Relaxed point defects in Fe3Al2Si3 (P-1)

Each is one defect in a periodic cell, named by the atoms that it adds and removes. Nearby atoms may have rearranged, and its site needn't be the most stable one. Unless it was free, the lattice is the bulk crystal's, which may come from another functional.

One interstitial K atom (Al16Fe24KSi24, net moment 1 μB), relaxed in r2SCAN with the lattice free:
65
Lattice="5.8526 4.2977 6.8258 -2.4918 -8.5833 -13.7965 -6.1645 -0.3868 -20.7056" pbc="T T T"
Al -6.784 -8.131 -29.673
Al -5.189 -6.796 -27.388
Si -3.793 -4.746 -26.991
Fe -6.182 -5.003 -26.048
Fe -3.638 -3.498 -25.084
Si -4.933 -6.121 -24.672
Si -2.71 -5.406 -24.109
Si -2.733 -2.093 -23.319
K -4.915 -4.007 -22.786
Si -3.872 -6.549 -21.489
Fe -1.662 -2.235 -21.224
Al -2.53 -4.568 -20.915
Al -3.93 -2.495 -20.432
Fe -4.766 -4.79 -20.147
Si -2.599 -0.433 -20.017
Fe -4.915 -0.659 -19.162
Fe -3.694 -6.902 -19.112
Al -1.435 -3.167 -18.977
Si -3.635 -4.734 -18.262
Fe -1.353 -5.574 -17.927
Fe -2.577 0.605 -17.812
Si -3.726 -1.54 -17.485
Si -1.357 -1.367 -17.271
Fe -2.619 -3.361 -16.703
Si -1.398 2.287 -16.461
Si -0.345 -4.229 -16.208
Al -2.567 -5.814 -15.737
Al -1.852 0.145 -15.48
Fe -0.406 -2.138 -15.348
Si -2.615 -2.259 -14.625
Fe 0.87 -4.227 -14.276
Fe -0.456 2.054 -14.283
Al -1.46 -4.429 -13.615
Fe -2.272 -6.674 -13.51
Fe -3.546 -0.437 -13.506
Al -1.192 -0.526 -13.315
Si -0.002 -2.574 -13.011
Fe -2.488 -2.58 -12.241
Al 1.069 -5.106 -12.025
Al -0.002 1.259 -11.948
Si -1.126 -6.61 -11.523
Si -2.538 -0.452 -11.292
Fe -0.135 -1.31 -11.009
Si -1.262 -3.446 -10.597
Si 1.046 -3.093 -10.247
Fe -0.099 -5.21 -9.849
Fe -1.339 0.955 -9.788
Si 0.929 0.083 -9.373
Al -1.259 -1.523 -8.799
Fe 2.278 -3.902 -8.604
Fe 0.99 2.28 -8.613
Si -0.097 -4.18 -7.721
Fe 2.07 0.118 -7.402
Al 1.244 -2.143 -7.278
Fe -1.071 -2.405 -6.551
Al -0.202 -0.168 -6.593
Si 1.129 1.873 -6.215
Al 2.342 -0.722 -5.163
Si 0.155 -2.361 -4.64
Si -0.003 0.852 -3.711
Si 2.294 1.217 -3.353
Fe 1.171 -0.855 -2.977
Fe 3.532 0.357 -1.716
Si 1.157 0.074 -0.837
Al 2.478 2.145 -0.453
